Relaxed structures from a DFT study of an O vacancy near the interface of amorphous HfO2 on amorphous InGaZn4O7

They can include metastable forms and reference structures, such as a clean host or a free molecule. Learned potentials proposed many of the starting structures, and made any amorphous part.

A reaction's end (Ga11HHf40In11O156Zn44, charge +1), relaxed in r2SCAN:
263
Lattice="11 0 0 0 11 0 0 0 26.5684" pbc="T T T"
O 4.528 8.605 0.073
O 0.042 7.088 0.436
O 3.037 6.488 0.579
In 1.447 2.601 0.846
O 6.97 9.078 0.902
Zn 7.295 7.164 1.047
O 1.832 10.025 1.137
Zn 10.966 10.887 1.104
O 6.185 5.57 1.276
Zn 2.929 8.45 1.289
Zn 5.974 1.772 1.434
O 1.33 4.589 1.461
In 8.367 10.579 1.494
O 5.147 10.98 1.482
Zn 4.438 6.037 1.913
Zn 10.133 6.863 2.002
Zn 3.292 0.101 2.05
O 10.862 1.787 2.077
O 7.781 1.478 2.324
Zn 5.674 9.245 2.431
O 2.61 1.895 2.455
O 5.389 3.256 2.555
Zn 6.89 4.402 2.693
O 8.451 7.132 2.699
O 4.302 7.914 2.736
Ga 9.246 2.435 2.814
O 8.865 4.215 2.757
H 10.298 9.35 3.095
Zn 1.557 5.173 3.248
O 3.494 5.523 3.61
Zn 0.977 1.917 3.723
In 3.744 3.23 3.719
O 0.119 6.442 3.688
O 7.011 10.01 3.666
O 3.885 10.658 3.953
O 10.319 9.271 4.067
In 8.851 5.76 4.276
Zn 5.704 0.275 4.358
Ga 3.741 7.23 4.414
O 1.75 3.571 4.479
O 2.198 8.383 4.526
O 9.898 1.968 4.568
O 6.923 4.948 4.651
Ga 0.453 7.879 4.787
Zn 10.096 0.087 4.873
Zn 7.971 8.935 4.862
O 4.984 2.087 5.044
O 1.214 0.367 5.1
Ga 2.687 10.095 5.157
Zn 6.297 3.397 5.516
O 8.164 7.272 5.732
O 5.02 7.48 5.682
Zn 0.943 4.707 5.949
O 9.933 5.015 5.927
O 8.814 10.39 6.146
Zn 9.486 3.111 6.169
Zn 6.396 6.173 6.192
O 2.178 6.086 6.429
O 5.953 10.879 6.388
O 10.992 7.97 6.54
Ga 1.145 1.423 6.655
Zn 4.616 1.326 6.777
O 7.696 2.458 6.76
Zn 5.27 9.044 6.801
O 0.388 3.047 6.948
O 5.262 4.544 6.919
O 3.263 9.59 6.863
Ga 7.607 0.548 6.971
O 2.797 1.195 7.42
In 9.391 6.627 7.389
Zn 10.223 9.597 7.433
Zn 3.593 5.297 7.488
O 0.006 0.383 7.681
Zn 1.857 7.599 7.659
O 7.551 5.565 7.987
O 6.296 8.367 8.358
O 5.191 2.032 8.508
In 6.509 3.687 8.453
Ga 2.62 10.485 8.461
O 10.654 5.62 8.75
O 7.664 0.296 8.768
Zn 0.605 3.931 8.75
O 9.364 8.417 8.765
O 1.345 9.143 8.769
O 2.562 4.159 8.928
O 3.438 6.936 8.894
Zn 3.272 2.371 9.223
Ga 0.187 0.963 9.439
Zn 4.6 8.377 9.491
O 4.145 10.269 9.591
Zn 5.696 0.578 9.659
In 6.697 6.482 9.655
O 1.988 0.782 9.829
O 10.636 2.633 9.827
In 7.67 9.371 9.816
O 5.318 4.906 10.053
Zn 8.24 1.379 10.438
O 7.341 3.142 10.415
In 10.927 8.978 10.361
O 10.064 10.904 10.379
In 3.267 5.524 10.472
Ga 10.264 5.947 10.493
O 8.411 6.141 10.893
O 6.031 8.032 10.882
O 4.058 2.093 11.036
O 6.871 0.009 11.107
O 0.544 7.134 11.065
Zn 5.556 3.356 11.382
O 8.92 8.889 11.507
In 3.296 10.997 11.537
Zn 8.404 4.281 11.641
O 10.406 4.572 11.731
Zn 10.757 2.646 11.789
O 1.559 9.793 11.905
O 2.273 4.599 12.091
O 3.709 6.894 12.117
Zn 2.066 7.962 12.177
O 9.065 1.62 12.294
Zn 9.384 10.655 12.255
Zn 2.736 2.675 12.407
Zn 8.291 7.409 12.564
Ga 5.149 7.966 12.617
O 4.686 9.757 12.587
O 1.008 1.828 12.975
Zn 6.358 10.792 12.957
Zn 0.569 5.45 13.075
O 5.134 4.018 13.17
O 6.544 7.024 13.422
O 3.698 0.958 13.459
O 8.177 4.112 13.563
Zn 3.482 5.135 13.616
Zn 1.03 10.883 13.699
O 6.534 1.627 13.786
O 1.39 7.12 13.773
Ga 8.265 2.283 13.877
O 9.555 6.672 13.87
O 10.209 9.98 13.864
Zn 6.476 5.085 13.982
Zn 10.749 8.132 14.32
O 7.17 9.587 14.267
O 2.95 3.223 14.396
O 10.939 4.274 14.629
Zn 4.072 10.28 14.604
Hf 4.8 2.244 14.681
O 4.527 8.216 14.705
O 2.183 9.732 14.865
Hf 1.141 2.704 14.996
O 9.328 1.525 15.173
Hf 9.287 5.26 15.326
O 3.116 5.766 15.441
Hf 2.585 7.72 15.407
Hf 8.745 10.326 15.364
Hf 6.521 7.838 15.525
O 0.99 0.868 15.615
O 7.277 5.889 15.606
O 4.764 0.689 16.016
O 5.118 3.774 16.032
O 0.657 7.945 16.144
O 8.476 8.341 16.1
O 8.217 3.752 16.223
O 7.538 0.469 16.528
O 10.257 9.996 16.604
O 1.863 3.307 16.814
Hf 1.32 10.275 16.857
O 5.398 6.57 16.999
O 5.885 9.106 17
Hf 3.411 4.635 17.116
O 9.831 6.019 17.108
Hf 8.755 2.058 17.215
O 2.91 8.767 17.177
Hf 6.625 4.71 17.368
Hf 10.11 8.027 17.443
Hf 5.855 0.07 17.659
O 10.283 3.498 18.045
O 1.975 0.666 18.102
Hf 4.491 7.929 18.171
O 10.182 1.018 18.285
O 7.268 2.858 18.323
O 3.012 6.226 18.327
Hf 0.937 2.28 18.515
O 4.916 4.264 18.492
O 0.343 9.385 18.625
O 7.712 5.814 18.734
O 8.772 8.659 18.899
O 7.519 0.274 18.992
O 4.72 9.879 18.96
O 5.111 1.474 19.2
O 2.348 3.779 19.219
Hf 9.601 5.091 19.157
O 0.325 6.817 19.286
Hf 9.389 10.592 19.561
O 5.667 7.411 19.8
Hf 4.223 3.199 20.064
Hf 1.876 5.654 20.069
Hf 7.241 1.973 20.299
Hf 7.699 7.65 20.253
Hf 1.098 8.761 20.339
O 8.687 3.622 20.364
O 0.658 1.962 20.518
Hf 4.387 10.952 20.574
O 10.984 4.654 20.713
O 2.776 7.552 20.651
O 2.432 10.272 20.704
O 9.011 1.107 20.832
O 9.027 6.381 20.904
O 10.911 10.324 21.04
O 5.931 3.394 21.091
O 3.376 1.652 21.213
O 3.622 4.962 21.185
O 8.401 9.501 21.289
O 6.202 0.51 21.428
Hf 10.04 2.72 21.558
Hf 4.738 7.335 21.63
Hf 1.608 0.735 21.902
O 4.801 9.407 21.851
O 0.06 7.931 21.996
O 6.766 7.929 22.126
O 1.482 5.876 22.286
Hf 10.279 5.869 22.411
O 5.765 5.848 22.64
O 7.897 2.513 22.655
Hf 6.686 9.996 22.658
O 1.733 3.106 22.879
Hf 9.997 9.86 22.864
O 10.821 1.117 22.952
Hf 6.562 4.02 22.961
Hf 2.959 4.532 23.082
O 10.353 3.927 23.187
O 1.405 9.739 23.162
O 8.313 5.437 23.419
O 3.683 7.452 23.361
Hf 1.666 7.693 23.386
O 4.645 3.405 23.603
O 8.979 8.123 23.64
O 8.35 10.828 23.57
O 2.306 0.936 23.904
Hf 7.139 7.029 24.032
O 5.778 0.591 24.254
O 0.087 6.63 24.386
Hf 0.547 2.421 24.497
O 6.208 8.89 24.484
Hf 7.796 1.479 24.625
O 2.599 5.658 24.747
Hf 4.073 1.844 24.88
Zn 9.162 4.117 24.854
O 7.187 3.538 24.957
O 10.644 9.703 24.978
O 9.568 2.113 25.11
O 5.672 6.087 25.223
Hf 1.806 10.391 25.214
O 2.13 8.329 25.285
Hf 4.016 7.167 25.409
Hf 9.929 7.91 25.432
O 2.414 2.965 25.567
O 0.037 4.113 25.729
O 3.715 10.981 25.755
O 8.223 6.993 25.882
Hf 5.674 10.214 26.041
O 0.782 0.945 26.127
O 7.354 0.445 26.333
Zn 5.929 4.361 26.26
Hf 1.242 5.614 26.284
O 5.102 2.583 26.398

A reaction's end (Ga11HHf40In11O156Zn44, charge +1), relaxed in r2SCAN:
263
Lattice="11 0 0 0 11 0 0 0 26.5684" pbc="T T T"
O 4.46 8.613 0.122
O 10.928 7.231 0.561
O 2.96 6.506 0.652
In 1.478 2.625 0.825
O 6.892 9.017 0.905
Zn 7.356 7.121 1.104
Zn 0.11 10.941 1.124
O 1.848 10.019 1.232
O 6.178 5.577 1.302
H 9.732 10.035 1.334
Zn 5.839 1.843 1.438
Zn 2.893 8.42 1.408
O 1.291 4.576 1.471
O 5.202 10.986 1.511
In 7.947 10.642 1.664
O 10.855 1.72 2.038
Zn 4.428 6.024 1.969
Zn 3.321 0.101 2.068
Zn 10.239 7.735 2.276
O 7.741 1.567 2.368
O 2.613 1.891 2.443
Zn 5.571 9.147 2.467
O 5.346 3.316 2.556
O 8.887 4.2 2.699
Zn 6.905 4.394 2.702
Ga 9.28 2.439 2.816
O 8.437 7.286 2.777
O 4.237 7.844 2.839
Zn 1.487 5.2 3.242
O 3.453 5.463 3.618
O 7.034 9.987 3.587
Zn 0.979 1.889 3.716
O 0.117 6.512 3.692
In 3.721 3.237 3.752
O 10.291 9.171 3.885
O 3.942 10.627 3.944
In 8.99 5.739 4.178
Zn 5.743 0.257 4.366
O 1.716 3.559 4.449
O 9.947 1.895 4.529
O 2.194 8.386 4.547
Zn 8.224 8.763 4.505
O 7.042 4.915 4.631
Ga 3.634 7.097 4.58
Zn 10.164 10.951 4.719
Ga 0.419 7.976 4.802
O 5.016 2.084 5.022
O 1.257 0.329 5.076
Ga 2.738 10.07 5.152
Zn 6.357 3.381 5.489
O 8.262 7.232 5.678
O 5.052 7.423 5.692
Zn 1.028 4.72 5.941
O 10.026 4.983 5.884
Zn 9.554 3.083 6.13
Zn 6.499 6.167 6.127
O 8.883 10.384 6.07
O 2.353 6.121 6.282
O 6 10.868 6.357
Ga 1.172 1.38 6.636
O 0.081 7.96 6.59
O 7.758 2.434 6.723
Zn 4.67 1.326 6.765
Zn 5.356 9.013 6.753
Ga 7.683 0.513 6.915
O 0.455 3.026 6.928
O 5.328 4.521 6.882
O 3.304 9.538 6.859
In 9.449 6.603 7.348
O 2.842 1.16 7.384
Zn 10.194 9.595 7.38
Zn 3.687 5.316 7.484
Zn 1.972 7.666 7.579
O 0.064 0.344 7.688
O 7.606 5.554 7.964
O 6.342 8.361 8.343
In 6.565 3.677 8.425
O 5.225 2.034 8.497
Ga 2.671 10.488 8.452
O 7.703 0.283 8.728
Zn 0.639 3.908 8.731
O 10.683 5.593 8.733
O 9.398 8.412 8.748
O 3.486 6.923 8.85
O 1.448 9.13 8.812
O 2.601 4.17 8.889
Zn 3.313 2.382 9.21
Ga 0.233 0.951 9.433
Zn 4.634 8.379 9.456
Zn 5.75 0.565 9.619
In 6.732 6.48 9.618
O 4.197 10.275 9.582
O 2.038 0.801 9.815
O 10.669 2.62 9.817
In 7.708 9.365 9.798
O 5.345 4.91 10.029
In 10.956 8.969 10.315
Zn 8.28 1.374 10.411
O 7.369 3.137 10.399
O 10.099 10.901 10.373
In 3.29 5.53 10.454
Ga 10.288 5.939 10.471
O 8.434 6.138 10.875
O 6.056 8.024 10.858
O 4.075 2.115 11.035
O 6.912 0.008 11.084
O 0.558 7.131 11.054
Zn 5.577 3.369 11.366
In 3.327 0.007 11.521
O 8.946 8.884 11.495
Zn 8.422 4.282 11.631
O 10.423 4.571 11.723
Zn 10.775 2.645 11.779
O 1.584 9.815 11.91
O 2.292 4.61 12.082
O 3.716 6.913 12.089
Zn 2.072 7.976 12.163
Zn 9.415 10.648 12.241
O 9.084 1.619 12.284
Zn 2.747 2.683 12.402
Zn 8.304 7.405 12.544
Ga 5.168 7.97 12.578
O 4.711 9.762 12.577
Zn 6.381 10.797 12.935
O 1.019 1.84 12.982
Zn 0.575 5.458 13.068
O 5.145 4.027 13.165
O 6.551 7.039 13.411
O 3.711 0.962 13.455
O 8.185 4.119 13.556
Zn 3.487 5.134 13.622
Zn 1.045 10.891 13.691
O 6.54 1.628 13.777
O 1.392 7.134 13.762
Ga 8.271 2.286 13.855
O 9.553 6.678 13.871
O 10.213 9.992 13.87
Zn 6.486 5.1 13.968
Zn 10.747 8.14 14.312
O 7.164 9.598 14.274
O 2.958 3.228 14.399
O 10.942 4.285 14.637
Zn 4.08 10.283 14.593
Hf 4.808 2.248 14.679
O 4.522 8.223 14.708
O 2.184 9.751 14.877
Hf 1.149 2.715 15.001
O 9.312 1.532 15.172
Hf 9.284 5.271 15.33
O 3.104 5.774 15.448
Hf 2.579 7.732 15.398
Hf 8.742 10.339 15.364
Hf 6.512 7.851 15.517
O 0.981 0.884 15.628
O 7.266 5.901 15.604
O 4.767 0.695 16.016
O 5.108 3.779 16.041
O 0.645 7.953 16.14
O 8.468 8.353 16.104
O 8.207 3.769 16.229
O 7.537 0.466 16.549
O 10.248 10.009 16.613
O 1.859 3.32 16.829
Hf 1.31 10.28 16.861
O 5.376 6.558 17.006
O 5.877 9.101 17.01
Hf 3.401 4.653 17.132
O 9.818 6.028 17.118
Hf 8.747 2.069 17.207
O 2.898 8.76 17.18
Hf 6.605 4.71 17.365
Hf 10.094 8.038 17.442
Hf 5.841 0.067 17.667
O 1.952 0.671 18.116
O 10.266 3.508 18.057
Hf 4.476 7.924 18.173
O 10.151 1.026 18.302
O 7.248 2.842 18.317
O 2.996 6.227 18.369
Hf 0.916 2.286 18.525
O 4.896 4.258 18.51
O 0.334 9.377 18.633
O 7.688 5.813 18.74
O 8.759 8.649 18.916
O 7.48 0.248 19.017
O 4.699 9.876 18.967
O 5.092 1.475 19.219
Hf 9.575 5.097 19.169
O 2.316 3.779 19.25
O 0.3 6.811 19.325
Hf 9.357 10.592 19.571
O 5.624 7.404 19.823
Hf 4.192 3.205 20.09
Hf 1.847 5.645 20.11
Hf 7.205 1.966 20.292
Hf 7.662 7.65 20.264
O 8.65 3.617 20.371
Hf 1.053 8.746 20.362
O 0.616 1.965 20.528
Hf 4.354 10.945 20.58
O 10.94 4.653 20.744
O 2.72 7.54 20.718
O 2.396 10.261 20.704
O 8.972 1.104 20.846
O 8.981 6.375 20.922
O 5.908 3.387 21.109
O 10.871 10.315 21.056
O 3.337 1.645 21.204
O 3.58 4.958 21.238
O 8.363 9.499 21.3
O 6.166 0.505 21.441
Hf 9.996 2.718 21.573
Hf 4.699 7.333 21.66
Hf 1.573 0.73 21.89
O 4.754 9.404 21.879
O 0.002 7.917 22.033
O 6.726 7.933 22.138
O 1.423 5.861 22.342
Hf 10.225 5.864 22.435
O 7.883 2.513 22.687
O 5.753 5.849 22.661
Hf 6.66 9.995 22.664
O 1.711 3.116 22.895
Hf 9.961 9.854 22.886
O 10.804 1.121 22.975
Hf 6.537 4.018 22.973
O 10.318 3.918 23.213
Hf 2.915 4.554 23.156
O 1.361 9.721 23.161
O 8.289 5.446 23.443
O 3.633 7.379 23.395
Hf 1.615 7.672 23.416
O 4.62 3.419 23.611
O 8.318 10.84 23.58
O 8.909 8.158 23.676
O 2.339 0.904 23.859
Hf 7.087 7.027 24.053
O 5.751 0.593 24.268
Hf 0.514 2.455 24.501
O 0.019 6.66 24.457
O 6.153 8.89 24.493
Hf 7.782 1.485 24.644
O 2.492 5.67 24.838
Hf 4.057 1.833 24.854
Zn 9.134 4.135 24.897
O 7.16 3.544 24.978
O 10.615 9.717 25.001
O 9.545 2.124 25.154
O 5.602 6.094 25.244
Hf 1.786 10.396 25.166
O 2.103 8.35 25.295
O 2.394 2.94 25.523
Hf 3.938 7.157 25.471
Hf 9.859 7.936 25.477
O 0.021 4.148 25.75
O 3.683 10.991 25.789
O 8.166 6.975 25.89
Hf 5.62 10.191 26.032
O 0.797 0.949 26.111
O 7.321 0.417 26.341
Zn 5.901 4.386 26.271
O 5.05 2.613 26.389
Hf 1.117 5.717 26.388

A reaction's end (Ga11HHf40In11O156Zn44, charge +1), relaxed in r2SCAN:
263
Lattice="11 0 0 0 11 0 0 0 26.5684" pbc="T T T"
O 4.479 8.646 0.079
O 3.055 6.47 0.59
O 10.955 7.101 0.592
In 1.525 2.646 0.812
O 6.894 9.069 0.91
Zn 7.379 7.174 1.104
Zn 10.954 10.957 1.065
O 1.89 10.051 1.172
O 6.235 5.601 1.264
Zn 2.918 8.413 1.345
Zn 5.765 1.926 1.434
O 1.392 4.586 1.448
O 5.233 0.038 1.531
In 7.887 10.732 1.714
Zn 4.443 5.92 1.941
O 10.84 1.791 1.993
H 9.642 10.37 2.002
Zn 3.329 0.102 2.06
Zn 10.271 7.686 2.285
O 7.635 1.696 2.379
O 2.616 1.888 2.443
O 5.217 3.463 2.462
Zn 5.582 9.161 2.466
O 8.884 4.228 2.685
Zn 6.898 4.376 2.671
Ga 9.257 2.458 2.785
O 8.447 7.31 2.786
O 4.266 7.829 2.756
Zn 1.477 5.188 3.244
O 3.433 5.49 3.634
O 7.005 9.989 3.615
Zn 0.945 1.879 3.679
O 0.11 6.466 3.72
In 3.686 3.251 3.768
O 10.325 9.102 3.925
O 3.932 10.585 3.923
In 8.961 5.732 4.179
Zn 5.716 0.254 4.365
O 1.681 3.546 4.443
O 9.914 1.861 4.489
Ga 3.705 7.16 4.467
Zn 8.231 8.737 4.465
O 7.001 4.906 4.601
O 2.211 8.351 4.557
Zn 10.152 10.912 4.664
Ga 0.444 7.912 4.84
O 5.001 2.085 4.988
O 1.248 0.319 5.051
Ga 2.721 10.06 5.142
Zn 6.346 3.374 5.484
O 8.232 7.218 5.677
O 5.046 7.433 5.665
O 9.966 4.944 5.885
Zn 0.96 4.672 5.951
Zn 9.521 3.038 6.098
Zn 6.474 6.158 6.111
O 8.878 10.389 6.052
O 2.225 6.04 6.411
O 5.981 10.873 6.354
Ga 1.153 1.348 6.621
O 0.049 7.929 6.614
Zn 4.643 1.319 6.746
O 7.727 2.419 6.71
Zn 5.337 9.016 6.748
O 3.323 9.586 6.842
Ga 7.667 0.5 6.899
O 0.396 2.972 6.927
O 5.31 4.513 6.873
In 9.421 6.573 7.342
O 2.823 1.178 7.383
Zn 10.148 9.571 7.355
Zn 3.65 5.266 7.469
O 0.103 0.27 7.692
Zn 1.875 7.542 7.673
O 7.587 5.532 7.961
O 6.327 8.347 8.33
In 6.55 3.659 8.417
Ga 2.658 10.459 8.435
O 5.216 2.018 8.482
O 7.703 0.264 8.713
Zn 0.628 3.888 8.716
O 10.681 5.584 8.727
O 9.38 8.394 8.749
O 1.479 9.068 8.843
O 2.584 4.132 8.906
O 3.494 6.885 8.868
Zn 3.3 2.347 9.198
Ga 0.233 0.925 9.423
Zn 4.616 8.363 9.439
Zn 5.747 0.545 9.593
In 6.713 6.463 9.606
O 4.194 10.259 9.569
O 2.034 0.762 9.811
O 10.666 2.593 9.806
In 7.694 9.347 9.79
O 5.348 4.879 10.03
In 10.943 8.95 10.305
Zn 8.283 1.351 10.394
O 7.369 3.111 10.386
O 10.097 10.883 10.371
In 3.297 5.492 10.452
Ga 10.276 5.922 10.464
O 6.047 8.007 10.847
O 8.421 6.123 10.865
O 4.07 2.09 11.027
O 0.538 7.116 11.063
O 6.904 10.994 11.07
Zn 5.581 3.332 11.357
O 8.934 8.877 11.494
In 3.328 10.985 11.507
Zn 8.413 4.263 11.61
O 10.415 4.551 11.712
Zn 10.775 2.627 11.766
O 1.585 9.795 11.914
O 2.282 4.589 12.075
O 3.717 6.88 12.105
Zn 2.073 7.954 12.149
Zn 9.412 10.634 12.239
O 9.084 1.604 12.271
Zn 2.751 2.665 12.393
Zn 8.289 7.392 12.528
Ga 5.167 7.955 12.564
O 4.708 9.744 12.569
Zn 6.381 10.78 12.92
O 1.02 1.818 12.977
Zn 0.581 5.451 13.044
O 5.145 4.011 13.149
O 3.713 0.948 13.449
O 6.543 7.037 13.412
O 8.178 4.11 13.539
Zn 3.494 5.136 13.592
Zn 1.051 10.871 13.675
O 6.538 1.616 13.758
Ga 8.267 2.276 13.834
O 9.553 6.675 13.844
O 1.394 7.128 13.76
O 10.214 9.989 13.875
Zn 6.475 5.094 13.958
Zn 10.747 8.133 14.288
O 7.151 9.602 14.283
O 2.962 3.219 14.388
O 10.947 4.276 14.614
Zn 4.088 10.279 14.589
Hf 4.812 2.239 14.664
O 4.522 8.233 14.724
O 2.189 9.758 14.88
Hf 1.147 2.703 14.975
O 9.307 1.528 15.155
Hf 9.28 5.26 15.285
O 3.121 5.775 15.418
Hf 2.587 7.731 15.393
Hf 8.737 10.333 15.365
Hf 6.506 7.852 15.528
O 7.262 5.902 15.589
O 0.971 0.89 15.655
O 4.772 0.695 16.016
O 5.124 3.778 16.018
O 0.646 7.981 16.119
O 8.467 8.348 16.097
O 8.203 3.77 16.204
O 7.536 0.47 16.548
O 10.229 10.013 16.642
O 1.875 3.303 16.802
Hf 1.305 10.269 16.852
O 5.388 6.568 17.014
O 5.875 9.097 17.043
Hf 3.418 4.635 17.079
O 9.819 6.019 17.065
Hf 8.749 2.083 17.179
O 2.898 8.748 17.183
Hf 6.623 4.727 17.352
Hf 10.107 8.014 17.428
Hf 5.838 0.061 17.666
O 10.284 3.516 18.018
O 1.951 0.631 18.157
Hf 4.462 7.912 18.199
O 10.161 1.044 18.277
O 7.254 2.844 18.298
O 3.001 6.204 18.312
Hf 0.932 2.286 18.482
O 4.913 4.275 18.478
O 0.365 9.345 18.615
O 7.72 5.828 18.722
O 8.784 8.651 18.905
O 7.49 0.24 19.013
O 4.644 9.89 18.98
Hf 9.619 5.115 19.125
O 5.114 1.476 19.211
O 2.336 3.777 19.21
O 0.297 6.748 19.222
Hf 9.382 10.601 19.506
O 5.662 7.424 19.835
Hf 4.223 3.227 20.049
Hf 1.875 5.639 20.056
Hf 7.223 1.972 20.273
O 8.671 3.62 20.323
Hf 7.691 7.656 20.257
Hf 1.136 8.761 20.33
O 0.606 2.021 20.488
O 2.818 7.535 20.575
Hf 4.37 10.964 20.599
O 10.965 4.665 20.725
O 8.991 1.087 20.84
O 9.016 6.387 20.906
O 2.435 10.22 20.997
O 10.941 10.359 20.981
O 5.937 3.422 21.068
O 3.349 1.678 21.159
O 3.571 4.905 21.233
O 8.398 9.521 21.269
O 6.169 0.543 21.445
Hf 9.981 2.745 21.551
Hf 4.733 7.376 21.672
Hf 1.585 0.872 21.885
O 0.132 7.897 21.902
O 4.833 9.424 21.862
O 6.801 7.959 22.166
O 1.478 5.855 22.324
Hf 10.283 5.869 22.392
O 7.897 2.57 22.655
O 5.746 5.89 22.657
Hf 6.656 10.037 22.699
Hf 9.891 9.985 22.714
O 1.719 2.993 22.847
O 10.778 1.145 22.945
Hf 6.529 4.061 22.938
Hf 2.896 4.481 23.137
O 10.347 3.941 23.187
O 8.356 5.54 23.435
O 3.628 7.571 23.381
Hf 1.589 7.649 23.47
O 4.64 3.404 23.559
O 8.325 10.933 23.568
O 9.022 8.36 23.746
O 0.747 9.575 23.666
O 2.313 0.709 23.86
Hf 7.18 7.099 24.089
O 5.752 0.579 24.241
O 0.04 6.658 24.433
Hf 0.494 2.447 24.509
O 6.191 8.93 24.502
Hf 7.757 1.547 24.658
O 2.542 5.722 24.742
Hf 4.03 1.805 24.817
O 7.187 3.613 24.936
Zn 9.168 4.195 24.866
O 9.533 2.159 25.143
O 5.692 6.154 25.224
O 2.425 2.998 25.409
Hf 4.001 7.189 25.422
O 2.103 8.301 25.378
Hf 1.734 10.353 25.421
Hf 9.966 8.022 25.528
O 0.058 4.158 25.721
O 3.696 0.05 25.859
O 8.264 7.083 25.915
O 0.837 1.085 26.121
O 10.644 9.774 26.092
Hf 5.637 10.234 26.051
Zn 5.934 4.415 26.247
O 7.332 0.47 26.339
O 5.077 2.626 26.307
Hf 1.185 5.711 26.36
